Relaxed structures from a DFT study of these cases:
- tetrakis(tert-butoxo)hafnium adsorbed on a full inhibitor layer of butylphosphonic acid (bound by BuPO3H2 + OH* → PC4H10O3* + H2O; 3.4 per nm²) on amorphous SiO2 with 4.1 OH per nm²
- the reaction [C4H9O3P]H* + Hf(OtBu)4 → [C4H9O3P]Hf(OtBu)3* + tBuOH (Hf(OtBu)4 = tetrakis(tert-butoxo)hafnium) at a full inhibitor layer of butylphosphonic acid (bound by BuPO3H2 + OH* → PC4H10O3* + H2O; 3.4 per nm²) on amorphous SiO2 with 4.1 OH per nm²
- the reaction O-H* + Hf(OtBu)4 → O-Hf(OtBu)3* + tBuOH (Hf(OtBu)4 = tetrakis(tert-butoxo)hafnium) at a full inhibitor layer of butylphosphonic acid (bound by BuPO3H2 + OH* → PC4H10O3* + H2O; 3.4 per nm²) on amorphous SiO2 with 4.1 OH per nm²
- tetrakis(tert-butoxo)hafnium adsorbed on a full inhibitor layer of butylphosphonic acid (bound by BuPO3H2 + OH* → PC4H10O3* + H2O; 3.4 per nm²), less one molecule per cell, on amorphous SiO2 with 4.1 OH per nm²
- the reaction O-H* + Hf(OtBu)4 → O-Hf(OtBu)3* + tBuOH (Hf(OtBu)4 = tetrakis(tert-butoxo)hafnium) at a full inhibitor layer of butylphosphonic acid (bound by BuPO3H2 + OH* → PC4H10O3* + H2O; 3.4 per nm²), less one molecule per cell, on amorphous SiO2 with 4.1 OH per nm²
- the reaction [C4H9O3P]H* + Hf(OtBu)4 → [C4H9O3P]Hf(OtBu)3* + tBuOH (Hf(OtBu)4 = tetrakis(tert-butoxo)hafnium) at a full inhibitor layer of butylphosphonic acid (bound by BuPO3H2 + OH* → PC4H10O3* + H2O; 3.4 per nm²), less one molecule per cell, on amorphous SiO2 with 4.1 OH per nm²

They can include metastable forms and reference structures, such as a clean host or a free molecule. Learned potentials proposed many of the starting structures, and made any amorphous part.

A slab (C36H93HfO74P5Si29), relaxed in r2SCAN+rVV10 with the first 34 atoms held:
238
Lattice="12.0481 0 0 -0.1842 12.0409 0 0 0 35" pbc="T T F"
H 6.495 8.504 6
H 1.397 2.37 6.221
H 5.891 4.253 6.189
H 11.44 11.547 6.236
O 0.269 11.591 6.618
O 0.771 2.226 6.933
O 8.161 3.645 7.092
H 10.633 4.226 7.212
Si 6.606 3.958 7.436
Si 6.571 8.685 7.449
Si 0.771 0.764 7.654
O 7.192 10.182 7.743
H 2.94 4.14 7.884
Si 9.444 3.98 8.027
O 5.941 2.668 8.147
O 7.549 7.546 8.092
O 5.076 8.57 8.086
O 2.237 0.405 8.21
O 6.488 5.182 8.481
O 9.145 0.083 8.704
O 11.695 0.874 8.784
O 9.067 5.368 8.81
O 3.884 10.753 8.875
O 9.703 2.679 8.951
Si 7.654 6.183 8.968
Si 7.948 10.878 9.001
Si 3.326 0.06 9.346
Si 10.2 1.178 9.301
Si 4.285 9.267 9.312
O 8.806 9.659 9.647
O 2.968 8.441 9.835
O 6.863 11.426 10.101
O 5.329 9.28 10.562
O 2.308 11.819 10.685
Si 3.008 4.301 9.333
O 3.019 5.895 9.488
O 4.471 1.162 9.659
Si 5.36 2.515 9.666
O 4.373 3.742 9.986
O 1.789 3.616 10.154
O 7.307 6.466 10.512
Si 2.856 7.032 10.59
O 6.515 2.627 10.808
O 10.317 1.089 10.9
Si 9.197 9.473 11.213
O 1.405 6.827 11.291
O 11.704 3.27 11.521
O 10.681 10.012 11.465
O 4.129 7.047 11.613
Si 1.267 3.32 11.662
O 9.031 7.957 11.737
Si 7.11 11.482 11.715
O 9.016 3.175 11.766
Si 10.427 2.361 11.909
Si 7.683 7.077 11.948
Si 4.992 8.41 11.93
Si 7.584 2.443 12.015
Si 1.989 0.309 12.122
O 7.926 0.867 12.066
O 8.181 10.357 12.096
O 1.959 1.943 12.205
O 0.29 11.866 12.29
O 6.448 7.989 12.491
O 1.616 4.594 12.643
Si 1.095 6.133 12.724
Si 11.431 10.632 12.75
O 5.881 11.289 12.763
O 3.995 9.265 12.877
O 7.991 5.891 12.991
O 11.596 6.223 13.244
O 0.328 9.407 13.238
O 2.69 11.601 13.262
O 10.726 1.809 13.379
O 7.077 2.791 13.517
O 1.862 7.14 13.775
O 10.399 11.233 13.859
Si 3.336 10.28 13.955
H 4.137 6.416 14.167
Si 1.102 8.499 14.324
Si 5.899 11.354 14.404
Si 10.292 0.694 14.453
Si 8.439 5.608 14.511
O 4.989 6.713 14.521
O 9.142 4.186 14.677
O 8.759 1.018 14.813
Si 11.195 6.558 14.798
O 6.208 0.809 14.944
Si 7.401 1.905 14.859
O 9.581 6.744 14.949
O 2.273 9.458 14.889
O 4.502 10.767 14.946
O 7.103 10.408 14.961
O -0.086 7.924 15.287
O 5.016 4.366 15.499
O 7.131 5.858 15.469
H 9.545 3.985 15.585
P 5.564 5.732 15.632
O 11.29 0.941 15.703
O 11.788 5.352 15.698
H 8.657 8.111 15.831
O 7.365 2.779 16.217
O 7.881 8.457 16.308
P 7.722 10.023 16.373
H 11.518 10.401 16.402
H 1.1 11.083 16.546
H 3.133 6.819 16.605
O 9.004 10.727 16.608
H 5.053 3.385 16.792
O 10.24 3.847 16.985
P 11.449 4.705 17.125
H 5.562 7.54 17.145
C 0.14 10.964 17.059
P 11.67 0.566 17.191
C 5.192 6.512 17.195
H 5.53 9.827 17.258
C 3.684 6.464 17.483
O 5.275 2.82 17.586
H 0.637 2.95 17.63
O 0.694 4.002 17.566
H 3.378 5.425 17.641
C 6.471 10.261 17.611
H 9.515 11.906 17.608
P 6.819 2.539 17.706
H 6.335 11.347 17.698
O 0.575 1.555 17.752
H -0.068 6.875 17.927
O 10.346 0.511 18.009
H 7.506 4.797 17.977
H 5.755 6.001 17.979
H 10.247 6.561 17.953
C 11.226 6.128 18.197
H 0.67 9.206 18.153
O 7.123 1.216 18.275
C 0.323 10.221 18.384
H 3.503 8.366 18.483
C 7.564 3.9 18.602
H 8.628 3.664 18.684
C 3.286 7.311 18.692
H 2.2 7.24 18.813
H 2.279 10.975 18.835
H 6.894 8.591 18.928
H 11.395 10.105 18.87
C 6.888 9.687 18.97
H 7.916 9.991 19.195
C 1.31 10.88 19.34
H 2.147 2.256 19.478
H 3.476 3.41 19.597
H 0.993 11.904 19.561
C 11.313 5.805 19.688
H 5.86 4.321 19.867
H 10.66 4.959 19.926
H 0.282 5.476 19.921
H 5.048 7.012 19.935
H 4.936 9.898 19.858
C 6.936 4.141 19.973
C 3.964 6.888 19.988
H 3.742 0.414 20.146
H 9.357 2.112 20.096
H 7.479 6.221 20.076
C 5.974 10.17 20.09
H 6.006 11.263 20.112
C 2.674 2.924 20.158
H 3.756 5.838 20.212
H 11.113 2.04 20.277
H 9.911 7.306 20.326
H 11.572 7.859 20.263
H 5.079 1.545 20.356
H 8.933 11.639 20.387
H 1.97 3.684 20.51
C 10.942 7.008 20.548
H 1.802 9.083 20.463
H 10.696 11.547 20.472
H 7.039 3.239 20.586
C 1.47 10.111 20.642
C 7.586 5.318 20.692
C 10.17 2.12 20.824
H 8.662 5.131 20.767
H 3.615 7.487 20.832
C 4.224 1.086 20.858
C 9.789 11.67 21.064
H 0.524 10.062 21.19
C 3.235 2.142 21.339
H 2.198 10.595 21.295
H 10.159 3.066 21.374
H 6.31 8.508 21.449
C 6.371 9.6 21.444
H 4.587 0.496 21.704
H 7.397 9.878 21.695
C 10.021 0.961 21.804
H 9.719 10.849 21.781
H 4.743 3.596 21.893
H 7.873 1.137 22.021
O 2.156 1.48 21.983
H 5.948 5.792 22.038
C 11.096 6.733 22.036
C 7.016 5.565 22.081
H 5.722 9.972 22.239
C 3.898 3.074 22.347
H 10.467 5.895 22.35
H 0.082 6.479 22.282
H 7.515 6.404 22.572
H 10.818 7.602 22.635
O 11.145 0.947 22.663
C 8.765 1.138 22.653
H 3.181 3.816 22.706
H 7.141 4.684 22.714
H 8.808 2.083 23.199
H 4.265 2.507 23.206
H 3.464 10.4 23.238
H 1.474 8.869 23.342
H 8.68 0.325 23.377
Hf 0.888 1.032 23.353
H 10.925 3.875 23.942
H 1.166 4.921 23.886
O 1.179 11.371 24.134
C 3.41 10.54 24.319
C 1.418 9.019 24.422
H 3.786 11.538 24.556
O 0.951 2.419 24.686
H 0.374 8.936 24.727
H 4.057 9.802 24.798
C 1.963 10.398 24.789
H 1.989 8.228 24.914
C 11.028 3.73 25.021
C 1.263 4.764 24.963
H 2.319 4.613 25.196
H 10.454 2.844 25.301
C 0.45 3.543 25.384
H 10.603 4.598 25.53
H 0.915 5.663 25.476
C 1.861 10.635 26.294
H 2.222 11.635 26.539
H 0.821 10.556 26.614
H 2.453 9.904 26.849
C 0.607 3.281 26.878
H 1.658 3.111 27.12
H 0.04 2.394 27.165
H 0.247 4.13 27.463

A slab (C36H93HfO74P5Si29), relaxed in r2SCAN+rVV10 with the first 34 atoms held:
238
Lattice="12.0481 0 0 -0.1842 12.0409 0 0 0 35" pbc="T T F"
H 6.495 8.504 6
H 1.397 2.37 6.221
H 5.891 4.253 6.189
H 11.44 11.547 6.236
O 0.269 11.591 6.618
O 0.771 2.226 6.933
O 8.161 3.645 7.092
H 10.633 4.226 7.212
Si 6.606 3.958 7.436
Si 6.571 8.685 7.449
Si 0.771 0.764 7.654
O 7.192 10.182 7.743
H 2.94 4.14 7.884
Si 9.444 3.98 8.027
O 5.941 2.668 8.147
O 7.549 7.546 8.092
O 5.076 8.57 8.086
O 2.237 0.405 8.21
O 6.488 5.182 8.481
O 9.145 0.083 8.704
O 11.695 0.874 8.784
O 9.067 5.368 8.81
O 3.884 10.753 8.875
O 9.703 2.679 8.951
Si 7.654 6.183 8.968
Si 7.948 10.878 9.001
Si 3.326 0.06 9.346
Si 10.2 1.178 9.301
Si 4.285 9.267 9.312
O 8.806 9.659 9.647
O 2.968 8.441 9.835
O 6.863 11.426 10.101
O 5.329 9.28 10.562
O 2.308 11.819 10.685
Si 3.006 4.302 9.334
O 3.009 5.896 9.493
O 4.47 1.163 9.659
Si 5.359 2.517 9.665
O 4.373 3.745 9.985
O 1.791 3.614 10.157
O 7.315 6.461 10.515
Si 2.854 7.034 10.596
O 6.518 2.631 10.803
O 10.323 1.09 10.9
Si 9.201 9.474 11.212
O 1.408 6.829 11.31
O 11.707 3.274 11.526
O 10.685 10.014 11.464
O 4.133 7.048 11.613
Si 1.272 3.32 11.666
O 9.039 7.958 11.735
Si 7.112 11.48 11.714
O 9.023 3.174 11.764
Si 10.433 2.361 11.911
Si 4.997 8.409 11.93
Si 7.588 2.444 12.007
Si 7.692 7.077 11.95
Si 1.991 0.308 12.122
O 7.925 0.868 12.061
O 8.187 10.359 12.096
O 1.958 1.94 12.208
O 0.296 11.856 12.299
O 6.457 7.994 12.484
O 1.628 4.591 12.649
Si 1.105 6.129 12.744
Si 11.433 10.623 12.755
O 5.883 11.281 12.761
O 4 9.258 12.883
O 8.006 5.901 13.002
O 0.317 9.39 13.246
O 11.614 6.202 13.288
O 2.699 11.603 13.257
O 10.737 1.804 13.379
O 7.083 2.795 13.508
O 1.873 7.14 13.791
O 10.404 11.226 13.866
Si 3.337 10.282 13.952
H 4.165 6.443 14.159
Si 1.103 8.496 14.336
Si 5.899 11.35 14.4
Si 10.296 0.69 14.452
Si 8.46 5.595 14.517
O 5.051 6.682 14.47
O 9.174 4.176 14.662
O 8.76 1.007 14.798
Si 7.407 1.9 14.844
Si 11.209 6.547 14.841
O 6.211 0.808 14.93
O 2.267 9.472 14.888
O 4.5 10.77 14.946
O 9.593 6.731 14.978
O 7.094 10.397 14.965
O -0.073 7.92 15.312
O 5.009 4.345 15.468
O 7.148 5.809 15.478
H 9.559 3.966 15.576
P 5.577 5.702 15.606
O 11.277 0.936 15.718
O 11.802 5.361 15.767
H 8.641 8.108 15.866
O 7.378 2.774 16.202
O 7.848 8.443 16.323
H 3.555 7.691 16.409
P 7.671 10.009 16.395
H 11.375 10.386 16.375
H 0.985 10.963 16.629
H 5.026 3.315 16.724
O 8.936 10.724 16.675
H 3.058 6.074 16.909
O 10.222 3.825 16.988
C -0.01 10.893 17.081
P 11.615 0.534 17.21
P 11.451 4.649 17.16
C 5.169 6.487 17.16
C 3.697 6.924 17.176
H 5.455 9.768 17.207
H 5.838 7.338 17.309
O 5.238 2.713 17.493
H 0.625 2.854 17.636
O 0.689 3.91 17.556
C 6.372 10.229 17.586
H 6.211 11.314 17.644
H 9.429 11.966 17.642
P 6.785 2.484 17.662
O 0.565 1.472 17.785
O 10.282 0.561 18.016
H 7.329 4.769 18.035
H 5.367 5.759 17.952
H 10.37 6.574 18.016
O 7.116 1.161 18.215
H 0.074 6.668 18.205
H 0.333 9.086 18.166
C 11.258 6.004 18.317
H 2.26 7.921 18.404
C 0.048 10.119 18.399
C 3.253 7.476 18.529
C 7.44 3.849 18.619
H 8.515 3.676 18.71
H 3.914 8.299 18.824
H 11.09 10.064 18.831
H 2.016 10.78 18.936
H 6.694 8.602 18.982
C 6.74 9.698 18.976
H 7.775 9.962 19.216
H 2.576 5.577 19.322
H 2.74 1.297 19.434
C 1.027 10.709 19.404
C 3.201 6.421 19.625
H 0.744 11.739 19.641
H 4.775 10.138 19.741
H 4.42 1.703 19.806
H 10.346 4.773 19.84
C 11.131 5.533 19.766
H 5.675 4.021 19.856
H 4.195 6.029 19.855
C 6.763 3.975 19.982
H 0.014 5.039 20.063
C 5.819 10.266 20.051
H 5.983 11.347 20.11
C 3.525 1.21 20.188
H 9.35 2.213 20.23
H 7.014 6.104 20.17
H 3.753 0.152 20.336
H 8.627 11.764 20.349
H 11.077 1.897 20.4
H 10.365 11.455 20.442
H 9.866 7.131 20.455
H 1.45 8.882 20.505
H 6.963 3.072 20.57
H 1.815 3.299 20.57
H 2.796 6.828 20.555
H 11.58 7.469 20.582
C 10.831 6.682 20.721
C 1.119 9.908 20.692
C 7.238 5.2 20.753
H 8.329 5.162 20.843
H 3.451 3.878 20.926
C 10.152 2.065 20.956
C 9.47 11.648 21.034
H 0.15 9.857 21.197
C 2.627 3.266 21.3
H 5.801 8.544 21.371
C 6.035 9.612 21.408
H 1.824 10.371 21.385
C 3.078 1.824 21.506
H 10.264 2.968 21.563
H 7.074 9.715 21.731
H 9.291 10.797 21.695
C 9.847 0.873 21.859
O 1.97 1.08 21.997
H 7.727 1.262 22.07
C 6.611 5.303 22.136
H 5.521 5.357 22.072
H 5.068 2.329 22.212
H 2.278 3.692 22.244
C 10.818 6.239 22.178
H 5.403 10.064 22.174
H 10.063 5.468 22.352
C 4.199 1.753 22.539
H 11.787 5.821 22.465
H 4.508 0.715 22.685
O 10.946 0.672 22.729
C 8.608 1.145 22.707
H 6.861 4.428 22.741
H 6.959 6.189 22.67
H 10.605 7.073 22.848
H 8.741 2.056 23.294
H 0.955 8.542 23.256
H 3.112 9.834 23.262
H 8.43 0.313 23.392
Hf 0.704 0.685 23.392
H 3.858 2.154 23.497
H 10.909 3.721 24.219
O 0.934 11.016 24.181
H 1.182 4.671 24.284
C 0.895 8.641 24.341
C 3.051 9.924 24.349
H 11.89 8.667 24.627
H 3.534 10.858 24.646
O 0.868 2.078 24.707
H 1.359 7.763 24.796
H 3.598 9.092 24.797
C 1.589 9.925 24.791
C 11.012 3.41 25.261
C 1.293 4.34 25.318
H 10.403 2.517 25.413
H 2.343 4.105 25.496
C 0.427 3.109 25.571
H 10.629 4.207 25.902
H 1.001 5.162 25.976
C 1.486 10.092 26.304
H 0.438 10.117 26.606
H 1.955 11.03 26.609
H 1.98 9.269 26.825
C 0.589 2.622 27.008
H -0.003 1.719 27.165
H 1.636 2.386 27.206
H 0.262 3.382 27.72

A slab (C36H93HfO74P5Si29), relaxed in r2SCAN+rVV10 with the first 34 atoms held:
238
Lattice="12.0481 0 0 -0.1842 12.0409 0 0 0 35" pbc="T T F"
H 6.495 8.504 6
H 1.397 2.37 6.221
H 5.891 4.253 6.189
H 11.44 11.547 6.236
O 0.269 11.591 6.618
O 0.771 2.226 6.933
O 8.161 3.645 7.092
H 10.633 4.226 7.212
Si 6.606 3.958 7.436
Si 6.571 8.685 7.449
Si 0.771 0.764 7.654
O 7.192 10.182 7.743
H 2.94 4.14 7.884
Si 9.444 3.98 8.027
O 5.941 2.668 8.148
O 7.549 7.546 8.092
O 5.076 8.57 8.086
O 2.237 0.405 8.21
O 6.488 5.182 8.481
O 9.145 0.083 8.704
O 11.695 0.874 8.784
O 9.067 5.368 8.81
O 3.884 10.753 8.875
O 9.703 2.679 8.951
Si 7.654 6.183 8.968
Si 7.948 10.878 9.001
Si 3.326 0.06 9.346
Si 10.2 1.178 9.301
Si 4.285 9.267 9.312
O 8.806 9.659 9.647
O 2.968 8.441 9.835
O 6.863 11.426 10.101
O 5.329 9.28 10.562
O 2.308 11.819 10.685
Si 3.007 4.3 9.333
O 3.017 5.894 9.487
O 4.471 1.162 9.659
Si 5.359 2.516 9.666
O 4.373 3.743 9.986
O 1.79 3.615 10.156
O 7.308 6.465 10.513
Si 2.858 7.032 10.589
O 6.516 2.629 10.807
O 10.317 1.087 10.9
Si 9.198 9.472 11.213
O 1.409 6.83 11.294
O 11.704 3.267 11.523
O 10.684 10.008 11.461
O 4.132 7.046 11.611
Si 1.267 3.319 11.663
O 9.03 7.957 11.738
Si 7.111 11.481 11.715
O 9.019 3.173 11.769
Si 10.429 2.357 11.912
Si 7.683 7.076 11.95
Si 4.992 8.409 11.93
Si 7.584 2.443 12.013
Si 1.99 0.308 12.122
O 7.923 0.867 12.065
O 8.185 10.358 12.097
O 1.959 1.942 12.207
O 0.292 11.863 12.29
O 6.447 7.988 12.493
O 1.614 4.594 12.645
Si 1.096 6.135 12.725
Si 11.433 10.627 12.746
O 5.883 11.283 12.765
O 3.994 9.262 12.878
O 7.99 5.892 12.995
O 11.596 6.232 13.239
O 0.331 9.403 13.232
O 2.693 11.601 13.261
O 10.73 1.802 13.38
O 7.077 2.791 13.515
O 1.863 7.137 13.78
O 10.4 11.223 13.856
Si 3.336 10.28 13.955
H 4.128 6.428 14.207
Si 1.102 8.5 14.324
Si 5.899 11.349 14.405
Si 10.292 0.683 14.451
Si 8.445 5.605 14.512
O 4.999 6.701 14.532
O 9.154 4.185 14.671
O 8.758 1.009 14.803
Si 11.197 6.562 14.795
O 6.208 0.807 14.942
Si 7.403 1.9 14.853
O 2.271 9.461 14.889
O 4.501 10.766 14.948
O 9.584 6.743 14.951
O 7.099 10.401 14.968
O -0.086 7.928 15.288
O 5.023 4.354 15.514
O 7.139 5.847 15.476
H 9.564 3.979 15.573
P 5.573 5.72 15.643
O 11.282 0.922 15.708
O 11.804 5.356 15.685
H 8.668 8.117 15.83
O 7.379 2.773 16.211
O 7.896 8.459 16.315
P 7.719 10.024 16.382
H 11.448 10.371 16.441
H 3.177 6.919 16.603
O 8.988 10.747 16.624
H 1.045 11.021 16.576
H 5.071 3.373 16.802
O 10.275 3.825 16.965
P 11.494 4.67 17.097
C 0.082 10.929 17.089
P 11.654 0.551 17.198
C 5.208 6.493 17.211
H 5.626 7.503 17.188
H 5.53 9.787 17.266
O 0.749 3.95 17.476
C 3.696 6.506 17.477
O 5.298 2.807 17.595
H 0.676 2.9 17.576
H 3.338 5.478 17.596
C 6.462 10.24 17.618
H 9.482 11.958 17.642
O 0.589 1.518 17.746
P 6.842 2.519 17.7
H 6.305 11.324 17.702
O 10.333 0.549 18.025
H 7.541 4.771 17.985
H 5.735 5.94 17.992
H 10.352 6.536 18
H 0.05 6.777 18.007
C 11.309 6.051 18.228
H 0.585 9.185 18.217
O 7.147 1.19 18.253
C 0.25 10.208 18.428
H 3.593 8.382 18.534
C 7.597 3.869 18.604
H 8.66 3.626 18.679
C 3.32 7.333 18.706
H 2.229 7.317 18.809
H 6.924 8.583 18.938
H 11.319 10.112 18.913
H 2.209 10.961 18.87
C 6.889 9.678 18.98
H 7.907 10.012 19.211
C 1.239 10.875 19.376
H 2.155 2.18 19.487
H 3.479 3.345 19.574
H 0.924 11.902 19.586
C 11.366 5.623 19.694
H 4.921 9.87 19.837
H 5.895 4.288 19.872
H 10.651 4.813 19.867
H 0.306 5.203 19.903
C 6.972 4.105 19.976
C 3.952 6.837 19.999
H 5.042 6.906 19.967
H 7.514 6.183 20.096
C 5.954 10.136 20.093
H 5.986 11.228 20.138
H 3.778 0.353 20.155
C 2.69 2.858 20.153
H 3.687 5.793 20.188
H 5.109 1.498 20.323
H 11.289 1.923 20.332
H 9.58 2.369 20.307
H 10.088 7.187 20.439
H 1.988 3.615 20.512
H 11.794 7.587 20.46
H 1.74 9.097 20.525
H 10.419 11.523 20.461
H 8.701 11.937 20.507
H 7.07 3.197 20.583
C 7.626 5.275 20.703
C 11.082 6.775 20.651
C 1.393 10.122 20.686
C 4.268 1.039 20.848
H 8.702 5.087 20.769
H 3.62 7.429 20.855
C 10.429 2.162 20.962
C 9.591 11.782 21.122
H 0.44 10.071 21.221
C 3.276 2.09 21.331
H 2.109 10.622 21.342
H 6.261 8.448 21.425
C 6.323 9.539 21.443
H 10.661 3.056 21.547
H 4.651 0.465 21.696
H 7.344 9.81 21.722
H 9.418 10.956 21.814
C 10.115 1.004 21.905
H 4.766 3.574 21.855
O 2.214 1.422 21.994
C 7.065 5.509 22.098
H 5.996 5.734 22.064
C 11.166 6.344 22.109
H 5.657 9.896 22.231
H 8.051 1.561 22.275
C 3.938 3.039 22.324
H 10.44 5.556 22.326
H 0.111 5.95 22.342
H 7.566 6.342 22.593
O 11.261 0.741 22.692
H 3.213 3.769 22.69
H 7.195 4.62 22.721
C 8.968 1.374 22.841
H 10.97 7.176 22.787
H 4.329 2.483 23.18
H 1.036 8.795 23.237
H 3.326 9.794 23.15
Hf 1.001 0.899 23.385
H 9.219 2.272 23.409
H 8.78 0.56 23.545
O 1.365 11.258 24.146
C 3.323 9.901 24.236
C 1.022 8.908 24.322
H 1.495 4.858 24.356
H 11.17 4.076 24.482
H 3.933 10.767 24.5
H -0.01 9.074 24.639
O 1.03 2.275 24.72
H 3.777 9.009 24.673
C 1.893 10.093 24.736
H 1.38 7.979 24.772
H 2.728 4.15 25.413
C 1.686 4.472 25.36
C 11.347 3.717 25.499
H 10.689 2.866 25.684
C 0.758 3.297 25.654
H 1.532 5.281 26.077
H 11.091 4.516 26.199
C 1.872 10.273 26.252
H 2.469 11.142 26.533
H 0.848 10.434 26.594
H 2.275 9.393 26.758
H 2.053 2.409 27.134
C 1.017 2.743 27.052
H 0.364 1.889 27.243
H 0.833 3.501 27.816

A slab (C20H57O70P5Si29), relaxed in r2SCAN+rVV10 with the first 34 atoms held:
181
Lattice="12.0481 0 0 -0.1842 12.0409 0 0 0 30" pbc="T T F"
H 6.495 8.504 6
H 1.397 2.37 6.221
H 5.891 4.253 6.189
H 11.44 11.547 6.236
O 0.269 11.591 6.618
O 0.771 2.226 6.933
O 8.161 3.645 7.092
H 10.633 4.226 7.212
Si 6.606 3.958 7.436
Si 6.571 8.685 7.449
Si 0.771 0.764 7.654
O 7.192 10.182 7.744
H 2.94 4.14 7.884
Si 9.444 3.98 8.027
O 5.941 2.668 8.148
O 7.549 7.546 8.092
O 5.076 8.57 8.086
O 2.237 0.405 8.21
O 6.488 5.182 8.481
O 9.145 0.083 8.704
O 11.695 0.874 8.784
O 9.067 5.368 8.81
O 3.884 10.753 8.875
O 9.703 2.679 8.951
Si 7.654 6.183 8.968
Si 7.948 10.878 9.001
Si 3.326 0.06 9.346
Si 10.2 1.178 9.301
Si 4.285 9.267 9.312
O 8.806 9.659 9.647
O 2.968 8.441 9.835
O 6.863 11.426 10.101
O 5.329 9.28 10.562
O 2.308 11.819 10.685
Si 3.006 4.299 9.334
O 3.01 5.893 9.49
O 4.47 1.163 9.659
Si 5.359 2.516 9.665
O 4.373 3.744 9.986
O 1.79 3.609 10.156
O 7.307 6.467 10.511
Si 2.854 7.032 10.591
O 6.522 2.632 10.797
O 10.32 1.087 10.901
Si 9.197 9.477 11.215
O 1.407 6.829 11.301
O 11.71 3.262 11.535
O 10.678 10.019 11.477
O 4.132 7.045 11.61
Si 1.274 3.315 11.667
O 9.032 7.96 11.735
Si 7.107 11.482 11.714
O 9.025 3.17 11.769
Si 10.433 2.353 11.92
Si 7.685 7.079 11.946
Si 4.993 8.409 11.929
Si 7.586 2.446 12.007
Si 1.99 0.304 12.124
O 7.918 0.868 12.065
O 8.18 10.359 12.098
O 1.964 1.937 12.21
O 0.292 11.86 12.302
O 6.449 7.99 12.489
O 1.627 4.591 12.644
Si 1.103 6.128 12.732
Si 11.427 10.631 12.767
O 5.872 11.281 12.752
O 3.99 9.256 12.877
O 7.994 5.892 12.986
O 11.607 6.207 13.262
O 0.314 9.399 13.255
O 2.692 11.594 13.262
O 10.73 1.801 13.392
O 7.072 2.805 13.502
O 1.868 7.138 13.782
O 10.404 11.235 13.884
Si 3.335 10.273 13.956
H 4.145 6.471 14.155
Si 1.1 8.493 14.335
Si 5.891 11.357 14.392
Si 10.277 0.695 14.472
Si 8.441 5.608 14.506
O 4.996 6.75 14.527
O 9.139 4.184 14.673
O 8.738 1.02 14.798
Si 7.383 1.912 14.841
Si 11.196 6.545 14.812
O 6.185 0.82 14.91
O 9.582 6.743 14.947
O 2.27 9.456 14.894
O 4.502 10.761 14.944
O 7.102 10.422 14.951
O -0.078 7.908 15.304
O 5.023 4.353 15.373
O 7.13 5.857 15.461
H 9.522 3.98 15.588
P 5.563 5.712 15.589
O 11.765 5.339 15.728
O 11.23 0.947 15.757
H 8.659 8.139 15.821
O 7.339 2.782 16.201
O 7.876 8.469 16.298
P 7.683 10.032 16.378
H 3.12 6.731 16.518
H 11.409 10.395 16.523
H 0.999 11.068 16.501
H 5.026 3.386 16.683
O 8.939 10.761 16.665
O 10.183 3.849 16.999
C 0.088 10.972 17.102
P 11.628 0.578 17.242
P 11.392 4.704 17.153
C 5.152 6.397 17.185
H 5.533 7.422 17.22
H 5.503 9.656 17.197
C 3.633 6.337 17.403
O 5.212 2.849 17.505
H 3.324 5.292 17.501
O 0.625 4.009 17.633
C 6.373 10.212 17.563
H 6.119 11.278 17.584
P 6.734 2.481 17.658
H 0.583 2.95 17.688
H 9.466 11.945 17.683
O 0.543 1.563 17.792
H 10.18 6.58 17.92
H 5.681 5.824 17.95
H 11.917 6.869 17.984
O 10.317 0.526 18.086
O 6.966 1.114 18.146
H 7.545 4.673 18.083
C 11.139 6.132 18.211
H 0.571 9.21 18.214
C 0.386 10.269 18.429
H 3.38 8.193 18.465
C 3.176 7.128 18.626
H 2.477 10.746 18.562
C 7.502 3.748 18.667
H 2.088 7.034 18.706
H 8.539 3.435 18.816
H 7.063 8.701 18.956
C 6.787 9.763 18.965
H 11.541 10.3 19.063
C 1.582 10.835 19.189
H 7.678 10.321 19.27
H 1.44 11.905 19.359
C 11.142 5.798 19.702
H 4.767 9.483 19.65
H 5.718 4.164 19.818
H 10.446 4.975 19.898
C 3.818 6.664 19.926
H 4.901 6.812 19.916
C 6.781 3.968 19.996
H 0.087 5.432 19.982
C 5.677 9.995 19.983
H 5.44 11.064 20.006
H 3.627 5.6 20.092
H 7.323 6.041 20.187
H 9.757 7.333 20.291
H 11.435 7.838 20.305
H 1.934 9.044 20.365
C 1.799 10.119 20.515
H 6.827 3.051 20.591
C 10.769 7.004 20.555
C 7.384 5.124 20.788
H 3.427 7.215 20.783
H 8.451 4.935 20.94
H 2.681 10.496 21.034
H 0.939 10.252 21.177
H 6.303 8.438 21.357
C 6.063 9.505 21.371
H 6.942 10.037 21.743
H 5.641 5.556 22.007
C 10.849 6.712 22.047
C 6.705 5.34 22.133
H 5.255 9.652 22.09
H 10.185 5.889 22.323
H 11.864 6.428 22.335
H 10.564 7.583 22.64
H 7.152 6.172 22.68
H 6.788 4.447 22.757
